Relaxed surfaces of YPd5Hg4 (Cmmm)

Miller indices refer to the conventional cell with roughly a = 4.2 Å, b = 20.7 Å, c = 4.2 Å. A slab's termination, or an adsorbate's site, needn't be the most stable one. Unless it was free, the lattice is the bulk crystal's, which may come from another functional.

A (010) slab (4 Hg, 5 Pd and 1 Y atoms), relaxed in RPBE with the first 2 atoms held:
10
Lattice="4.3285 0 0 0 4.3546 0 0 0 23.265" pbc="T T F"
Y 0 0 11.633
Pd 2.164 2.177 11.633
Hg 0 0 7.601
Hg 2.164 2.177 7.674
Pd 2.164 0 9.639
Pd 0 2.177 9.642
Pd 2.164 0 13.626
Pd 0 2.177 13.623
Hg 2.164 2.177 15.591
Hg 0 0 15.664

A (010) slab with O added as an adsorbate (8 Hg, 1 O, 10 Pd and 2 Y atoms), relaxed in RPBE with the first 12 atoms held:
21
Lattice="4.3285 4.3546 0 -4.3285 4.3546 0 0 0 23.265" pbc="T T F"
Hg 0 0 6.351
Hg -2.164 2.177 6.424
Hg 2.164 2.177 6.424
Hg 0 4.355 6.351
Pd 0 2.177 8.392
Pd -2.164 4.355 8.389
Pd 2.164 4.355 8.389
Pd 0 6.532 8.392
Y 0 0 10.383
Pd -2.164 2.177 10.383
Pd 2.164 2.177 10.383
Y 0 4.355 10.383
Pd 2.164 4.304 12.309
Pd -2.164 4.394 12.342
Pd 0.07 2.162 12.36
Pd -0.07 6.516 12.36
Hg -2.164 2.273 14.046
Hg -2.164 6.215 14.333
Hg 0.154 4.358 14.561
Hg 4.175 4.358 14.561
O 2.164 3.673 15.541

A (010) slab with O added as an adsorbate (8 Hg, 1 O, 10 Pd and 2 Y atoms), relaxed in RPBE with the first 12 atoms held:
21
Lattice="4.3285 4.3546 0 -4.3285 4.3546 0 0 0 23.265" pbc="T T F"
Hg 0 0 6.351
Hg -2.164 2.177 6.424
Hg 2.164 2.177 6.424
Hg 0 4.355 6.351
Pd 0 2.177 8.392
Pd -2.164 4.355 8.389
Pd 2.164 4.355 8.389
Pd 0 6.532 8.392
Y 0 0 10.383
Pd -2.164 2.177 10.383
Pd 2.164 2.177 10.383
Y 0 4.355 10.383
Pd 0 2.177 12.236
Pd -2.164 4.355 12.346
Pd 2.164 4.355 12.346
Pd 0 6.532 12.461
Hg -2.107 2.177 14.172
Hg 2.107 2.177 14.172
Hg 0 4.471 14.526
Hg 0 8.593 14.526
O 0 2.177 15.302

A (010) slab (8 Hg, 10 Pd and 2 Y atoms), relaxed in RPBE with the first 12 atoms held:
20
Lattice="4.3285 4.3546 0 -4.3285 4.3546 0 0 0 23.265" pbc="T T F"
Hg 0 0 6.351
Hg -2.164 2.177 6.424
Hg 2.164 2.177 6.424
Hg 0 4.355 6.351
Pd 0 2.177 8.392
Pd -2.164 4.355 8.389
Pd 2.164 4.355 8.389
Pd 0 6.532 8.392
Y 0 0 10.383
Pd -2.164 2.177 10.383
Pd 2.164 2.177 10.383
Y 0 4.355 10.383
Pd 0.021 2.178 12.367
Pd 2.164 4.331 12.372
Pd -2.164 4.382 12.372
Pd -0.021 6.533 12.367
Hg -2.164 2.182 14.253
Hg 0.009 4.348 14.403
Hg 4.32 4.348 14.403
Hg -2.164 6.52 14.388
